Relaxed structures: Fm-3m Cu(110) on Pnma ScAlO3(100)

4 cells of Cu(110) on 1 of ScAlO3(100), with [1-10] along [001]; the film is strained by +0.6% and −2.4% in the plane and +0.4% along its normal. The learned potential PET-MAD placed the film on the substrate, for up to three pairs of terminations. DFT then relaxed up to 6 Å on each side of the interface, with the rest of the substrate held and the rest of the film rigid, and the same atoms of each slab alone.

The interface (Al14Cu40O42Sc14), relaxed in r2SCAN+rVV10:
110
Lattice="4.9255 0 0 0 7.1831 0 0 0 43.2" pbc="T T F"
O 3.264 0.16 6.507
O 3.263 3.433 6.506
O 0.538 1.796 7.038
Sc 2.614 5.389 7.106
O 4.576 5.387 7.43
Al 4.822 0.117 7.458
Sc 2.485 1.797 7.509
Al 4.822 3.475 7.457
O 1.48 4.022 8.343
O 1.48 6.753 8.344
O 4.004 0.423 9.026
O 4.003 3.168 9.025
Sc 0.152 5.387 9.593
O 1.853 1.795 9.691
Al 2.45 0.029 9.946
Al 2.449 3.563 9.946
O 3.044 5.386 10.12
Sc 4.826 1.796 10.354
O 0.958 4.037 10.989
O 0.96 6.739 10.99
O 3.404 0.435 11.555
O 3.404 3.157 11.555
Sc 2.359 5.387 12.207
O 0.585 1.796 12.348
Al 0 0 12.572
Al 0 3.592 12.572
O 4.34 5.387 12.797
Sc 2.567 1.796 12.938
O 1.522 4.026 13.591
O 1.522 6.748 13.591
O 3.984 0.435 14.166
O 3.984 3.157 14.166
Sc 0.104 5.387 14.819
O 1.878 1.796 14.959
Al 2.463 0 15.184
Al 2.463 3.592 15.184
O 3.048 5.387 15.409
Sc 4.822 1.796 15.549
O 0.941 4.026 16.202
O 0.941 6.748 16.202
O 3.404 0.435 16.778
O 3.404 3.157 16.778
Sc 2.359 5.387 17.431
O 0.585 1.796 17.571
Al 0 0 17.796
Al 0 3.592 17.796
O 4.34 5.387 18.021
Sc 2.567 1.796 18.161
O 1.522 4.026 18.814
O 1.522 6.748 18.814
O 3.978 0.441 19.394
O 3.978 3.15 19.394
Sc 0.1 5.387 20.023
O 1.877 1.796 20.202
Al 2.466 3.599 20.416
Al 2.466 7.176 20.416
O 3.055 5.387 20.653
Sc 4.808 1.796 20.78
O 0.929 4.016 21.371
O 0.929 6.759 21.371
O 3.405 0.439 22.043
O 3.405 3.153 22.043
Sc 2.419 5.387 22.725
O 0.463 1.796 22.846
Al 0.041 3.673 22.933
Al 0.041 7.101 22.934
O 4.362 5.387 23.206
Sc 2.413 1.796 23.403
O 1.619 3.832 23.909
O 1.619 6.942 23.909
Cu 0.442 3.621 25.604
Cu 2.927 3.627 25.566
Cu 2.927 7.149 25.566
Cu 0.442 7.155 25.604
Cu 4.119 1.796 26.67
Cu 1.679 1.796 26.783
Cu 4.138 5.388 26.829
Cu 1.681 5.388 26.884
Cu 0.429 0.024 28.057
Cu 2.903 0.015 28.054
Cu 0.429 3.569 28.057
Cu 2.903 3.578 28.054
Cu 1.664 1.796 29.322
Cu 4.12 1.796 29.296
Cu 1.656 5.388 29.342
Cu 4.124 5.388 29.34
Cu 0.428 0.009 30.598
Cu 2.886 0.006 30.599
Cu 0.428 3.584 30.598
Cu 2.886 3.587 30.599
Cu 1.655 1.797 31.871
Cu 4.118 1.797 31.871
Cu 1.655 5.388 31.871
Cu 4.118 5.388 31.871
Cu 0.424 0.001 33.115
Cu 2.887 0.001 33.115
Cu 0.424 3.592 33.115
Cu 2.887 3.592 33.115
Cu 1.661 1.797 34.355
Cu 4.124 1.797 34.355
Cu 1.661 5.388 34.355
Cu 4.124 5.388 34.355
Cu 0.429 3.59 35.651
Cu 2.891 3.59 35.651
Cu 0.429 7.182 35.651
Cu 2.891 7.182 35.651
Cu 1.659 1.794 36.794
Cu 4.122 1.794 36.794
Cu 1.659 5.386 36.794
Cu 4.122 5.386 36.794

The strained slab of Fm-3m Cu(110) alone (Cu40), relaxed in r2SCAN+rVV10:
40
Lattice="4.9255 0 0 0 7.1831 0 0 0 25.6" pbc="T T F"
Cu 0.402 0.002 7.171
Cu 2.865 0.002 7.171
Cu 0.402 3.591 7.171
Cu 2.865 3.591 7.172
Cu 1.633 1.797 8.326
Cu 4.096 1.797 8.326
Cu 1.633 5.388 8.324
Cu 4.096 5.388 8.324
Cu 0.401 0 9.623
Cu 2.864 0 9.623
Cu 0.401 3.593 9.623
Cu 2.864 3.593 9.623
Cu 1.632 1.797 10.875
Cu 4.095 1.797 10.875
Cu 1.632 5.388 10.875
Cu 4.095 5.388 10.875
Cu 0.4 0.001 12.164
Cu 2.862 0.001 12.164
Cu 0.4 3.592 12.164
Cu 2.863 3.592 12.164
Cu 1.63 1.797 13.427
Cu 4.093 1.797 13.427
Cu 1.63 5.388 13.427
Cu 4.093 5.388 13.427
Cu 0.399 0.001 14.67
Cu 2.862 0.001 14.67
Cu 0.399 3.592 14.67
Cu 2.862 3.592 14.67
Cu 1.636 1.797 15.911
Cu 4.099 1.797 15.911
Cu 1.636 5.389 15.911
Cu 4.099 5.389 15.911
Cu 0.404 3.591 17.207
Cu 2.866 3.591 17.207
Cu 0.404 7.182 17.207
Cu 2.866 7.182 17.207
Cu 1.634 1.794 18.35
Cu 4.097 1.794 18.35
Cu 1.634 5.386 18.35
Cu 4.097 5.386 18.35
